Relaxed surfaces of KSn2Cu4 (R-3m)

Miller indices refer to the conventional cell with roughly a = 4.3 Å, c = 29.0 Å. A slab's termination, or an adsorbate's site, needn't be the most stable one. Unless it was free, the lattice is the bulk crystal's, which may come from another functional.

A (0001) slab (16 Cu, 4 K and 8 Sn atoms), relaxed in r2SCAN+rVV10 with the first 18 atoms held:
28
Lattice="4.1153 0 0 0 7.1279 0 0 0 35.0847" pbc="T T F"
Cu 0 0 12.196
Cu 2.058 3.564 12.196
Cu 0 2.376 13.126
Cu 2.058 5.94 13.126
Cu 2.058 1.188 13.848
Cu 0 4.752 13.848
Sn 0 0 14.897
Sn 2.058 3.564 14.897
K 0 2.376 17.542
K 2.058 5.94 17.542
Sn 2.058 1.188 20.188
Sn 0 4.752 20.188
Cu 0 0 21.237
Cu 2.058 3.564 21.237
Cu 0 2.376 21.959
Cu 2.058 5.94 21.959
Cu 2.058 1.188 22.888
Cu 0 4.752 22.888
K 0 7.11 8.091
Sn 0 2.45 10.391
Sn 2.058 5.866 10.437
Cu 2.058 1.181 11.455
Cu 0 4.761 11.497
Cu 0 0.007 23.629
Cu 2.058 3.555 23.587
Sn 0 2.45 24.647
Sn 2.058 5.866 24.694
K 2.058 1.206 26.993

A (11-29) slab (24 Cu, 6 K and 12 Sn atoms), relaxed in r2SCAN+rVV10 with the first 19 atoms held:
42
Lattice="7.1279 0 0 -1.188 11.5503 0 0 0 26.6452" pbc="T T F"
Sn 1.188 4.989 11.258
Cu 0 8.981 11.348
K 2.376 1.653 11.583
Cu 3.564 5.875 11.819
Sn 2.376 9.867 11.909
Cu 5.94 6.485 12.205
Cu 1.188 7.271 12.701
Sn 4.752 3.889 12.997
Cu 3.564 7.881 13.087
K 5.94 0.553 13.323
Cu 0 4.776 13.558
Sn 5.94 8.768 13.648
Cu 2.376 5.386 13.944
Cu 4.752 6.171 14.441
Sn 1.188 2.789 14.737
Cu 0 6.782 14.826
K 1.188 11.004 15.062
Cu 3.564 3.676 15.297
Sn 2.376 7.668 15.387
K 1.767 5.114 7.703
Sn 0.643 8.346 7.683
Cu 3.151 8.254 8.457
Cu 5.529 8.553 8.787
Sn 4.626 6.12 9.365
Cu 1.542 9.844 9.51
Sn -0.772 10.888 9.581
K 5.817 2.751 9.751
Cu 3.909 10.195 9.756
Cu -0.077 6.965 10.001
Cu 2.275 7.522 10.523
Cu 4.728 8.298 11.054
Cu 5.986 4.36 15.629
Cu 1.318 5.141 16.137
Cu 3.697 5.767 16.564
Cu 6.82 2.361 16.84
Sn 4.386 1.648 16.854
Cu 2.131 2.868 17.195
Sn 6.13 6.519 17.313
K 4.674 9.713 17.289
Cu 4.873 3.979 17.758
Cu 0.188 4.31 18.068
Sn 2.626 4.864 18.766

A (01-15) slab (16 Cu, 4 K and 8 Sn atoms), relaxed in r2SCAN+rVV10:
28
Lattice="4.1153 0 0 2.0577 11.4274 0 0 0 26.505" pbc="T T F"
Cu 2.058 1.508 7.712
Cu 4.115 0.19 8.064
Sn 4.115 9.804 8.193
K 4.115 6.241 8.344
Sn 4.115 2.592 8.933
Cu 2.058 0.455 9.857
Cu 2.058 10.195 9.949
Sn 2.058 7.726 10.938
Cu 4.115 0.966 11.076
Cu 4.115 9.694 11.129
K 2.058 4.004 11.506
Cu 2.058 10.014 12.547
Sn 2.058 0.577 12.61
Cu 4.115 7.796 12.596
Sn 4.115 5.605 13.895
Cu 4.115 9.813 13.909
Cu 2.058 7.595 13.958
K 4.115 2.178 14.999
Cu 2.058 5.216 15.429
Cu 4.115 7.915 15.376
Sn 2.058 9.884 15.567
Cu 4.115 5.727 16.648
Cu 2.058 7.415 16.556
Sn 2.058 3.59 17.572
K 4.115 11.369 18.161
Sn 4.115 7.806 18.312
Cu 2.058 5.992 18.441
Cu 4.115 4.674 18.793

A (01-15) slab (24 Cu, 6 K and 12 Sn atoms), relaxed in r2SCAN+rVV10:
42
Lattice="4.1153 0 0 2.0577 11.4274 0 0 0 32.5943" pbc="T T F"
Cu 2.058 1.545 7.829
Cu 4.115 0.219 8.114
Sn 4.115 9.776 8.125
K 4.115 6.185 8.307
Sn 4.115 2.594 9.073
Cu 2.058 0.342 9.889
Cu 2.058 10.108 9.886
Sn 2.058 7.672 10.87
Cu 4.115 0.866 11.104
Cu 4.115 9.546 11.084
K 2.058 4.05 11.641
Cu 4.115 7.469 12.433
Cu 2.058 10.031 12.44
Sn 2.058 0.465 12.665
Cu 4.115 9.494 13.703
Cu 2.058 7.757 13.895
Sn 4.115 5.605 14.151
K 4.115 2.248 14.915
Sn 2.058 10.071 15.286
Cu 4.115 7.924 15.53
Cu 2.058 5.937 15.684
Cu 2.058 7.968 16.911
Cu 4.115 5.981 17.064
Sn 2.058 3.833 17.308
K 2.058 0.229 17.68
Sn 4.115 8.299 18.443
Cu 2.058 6.148 18.7
Cu 4.115 4.41 18.891
Sn 4.115 2.012 19.929
Cu 2.058 3.873 20.155
Cu 4.115 6.436 20.162
K 2.058 9.855 20.953
Cu 2.058 1.611 21.49
Cu 4.115 4.359 21.511
Sn 2.058 6.232 21.724
Cu 4.115 2.135 22.706
Cu 2.058 3.797 22.708
Sn 4.115 11.311 23.521
K 4.115 7.719 24.287
Cu 2.058 2.258 24.48
Sn 4.115 4.128 24.47
Cu 4.115 0.932 24.766

A (2 0 -2 11) slab (56 Cu, 14 K and 28 Sn atoms), relaxed in r2SCAN+rVV10 with the first 36 atoms held:
98
Lattice="8.2306 0 0 -2.0577 23.4943 0 0 0 25.9263" pbc="T T F"
Cu 0 7.635 11.247
Cu 4.115 7.635 11.247
Sn 2.058 22.617 11.226
Sn 6.173 22.617 11.226
Cu 2.058 9.068 11.717
Cu 6.173 9.068 11.717
Sn 2.058 17.58 11.738
Sn 6.173 17.58 11.738
Cu 0 19.112 12.142
Cu 4.115 19.112 12.142
K 0 14.721 12.223
K 4.115 14.721 12.223
Cu 0 10.329 12.303
Cu 4.115 10.329 12.303
Sn 2.058 11.861 12.707
Sn 6.173 11.861 12.707
Cu 2.058 20.373 12.728
Cu 6.173 20.373 12.728
Sn 2.058 6.824 13.219
Sn 6.173 6.824 13.219
Cu 0 21.807 13.198
Cu 4.115 21.807 13.198
Cu 0 8.356 13.623
Cu 4.115 8.356 13.623
K 0 3.965 13.704
K 4.115 3.965 13.704
Cu 2.058 23.067 13.784
Cu 6.173 23.067 13.784
Sn 2.058 1.105 14.188
Sn 6.173 1.105 14.188
Cu 2.058 9.617 14.209
Cu 6.173 9.617 14.209
Cu 0 11.051 14.679
Cu 4.115 11.051 14.679
Sn 0 19.562 14.7
Sn 4.115 19.562 14.7
Sn 4.228 17.103 7.419
K 5.963 22.518 7.619
Sn 3.598 20.143 8.056
Cu 6.127 18.908 8.193
Sn 0.31 20.397 8.249
Cu 2.073 6.035 8.409
Cu 6.184 6.019 8.424
Cu 1.895 18.148 8.45
Cu 0.025 7.282 8.823
Cu 4.121 7.294 8.814
K 2.084 12.669 8.929
Sn 0.418 15.971 8.923
K 6.23 12.941 8.963
Cu 6.11 16.699 9.277
Cu 6.188 8.326 9.424
Cu 2.074 8.395 9.398
Cu 2.921 16.247 9.528
Sn -0.023 9.945 9.698
Sn 4.172 9.954 9.695
Sn 0.015 4.902 9.798
Sn 4.112 4.929 9.827
Cu -0.179 18.331 9.807
Cu 4.241 18.313 9.91
Cu 2.049 19.789 10.306
Cu 6.199 19.909 10.355
K 2.089 1.942 10.509
K 6.151 1.986 10.617
Cu 2.05 6.326 10.736
Cu 4.105 21.066 10.676
Cu 6.185 6.267 10.759
Cu 0.024 21.11 10.782
Cu 2.034 21.069 15.144
Cu 2.065 12.359 15.19
Cu 6.161 12.418 15.168
K 6.195 16.699 15.309
Cu 6.183 21.113 15.25
K 2.027 16.743 15.417
Cu 4.089 22.271 15.572
Cu 0.009 22.39 15.62
Cu 8.105 0.372 16.016
Cu 4.294 0.354 16.12
Sn 0.003 13.756 16.1
Sn 4.101 13.783 16.128
Sn -0.057 8.731 16.231
Sn 4.138 8.74 16.229
Cu 1.195 2.439 16.398
Cu 2.041 10.29 16.528
Cu 6.158 10.359 16.502
Cu 6.236 1.986 16.649
Sn 3.697 2.714 17.003
K 6.116 5.745 16.963
K 2.032 6.016 16.998
Cu -0.006 11.391 17.112
Cu 4.09 11.403 17.103
Cu 2.22 0.538 17.476
Cu 2.042 12.65 17.517
Cu 6.162 12.666 17.502
Sn 1.748 21.782 17.678
Cu 4.161 23.272 17.733
Sn -1.54 22.037 17.87
K 4.326 19.662 18.308
Sn -0.113 1.582 18.508

A (1 1 -2 12) slab (28 Cu, 7 K and 14 Sn atoms), relaxed in r2SCAN+rVV10 with the first 21 atoms held:
49
Lattice="7.1279 0 0 2.376 12.769 0 0 0 28.013" pbc="T T F"
Cu 1.188 1.498 11.735
Cu 4.752 4.639 11.691
Cu 3.564 2.05 12.2
Sn 7.128 5.441 12.367
K 5.94 8.79 12.499
Sn 4.752 12.139 12.632
Cu 5.94 2.761 12.799
Cu 4.752 0.172 13.308
Cu 1.188 3.313 13.264
Cu 7.128 0.724 13.773
Sn 3.564 4.115 13.94
K 2.376 7.464 14.073
Sn 8.316 10.813 14.205
Cu 2.376 1.435 14.372
Cu 4.752 1.986 14.838
Cu 3.564 11.615 14.881
Cu 5.94 12.166 15.346
Sn 7.128 2.788 15.514
K 5.94 6.137 15.646
Sn 4.752 9.486 15.778
Cu 5.94 0.108 15.945
K 6.419 1.645 7.563
Sn 5.739 4.804 8.517
Cu 1.044 4.738 9.184
Sn 2.195 2.313 9.306
Cu 3.405 4.747 9.35
K 5.633 11.834 9.359
Cu 4.656 2.768 10.098
Cu 6.814 6.61 10.056
Sn 4.309 7.05 10.128
Cu 6.997 3.276 10.679
Cu 1.97 6.377 10.725
K 2.256 9.994 10.906
Sn 5.943 0.672 11.02
Cu 2.315 4.027 11.353
Cu 1.172 0.672 16.434
Cu 7.186 10.307 16.51
Cu 2.443 10.976 16.921
Sn 3.567 1.517 17.116
Cu 4.875 11.646 17.473
Cu 3.225 8.849 17.828
Sn 7.933 8.047 17.872
Cu 7.233 12.229 17.999
Cu 5.695 9.304 18.237
K 1.321 3.832 18.644
Sn 0.127 0.199 18.817
Cu 8.387 10.314 18.949
Cu 3.697 10.642 19.285
Sn 6.131 11.078 20.069
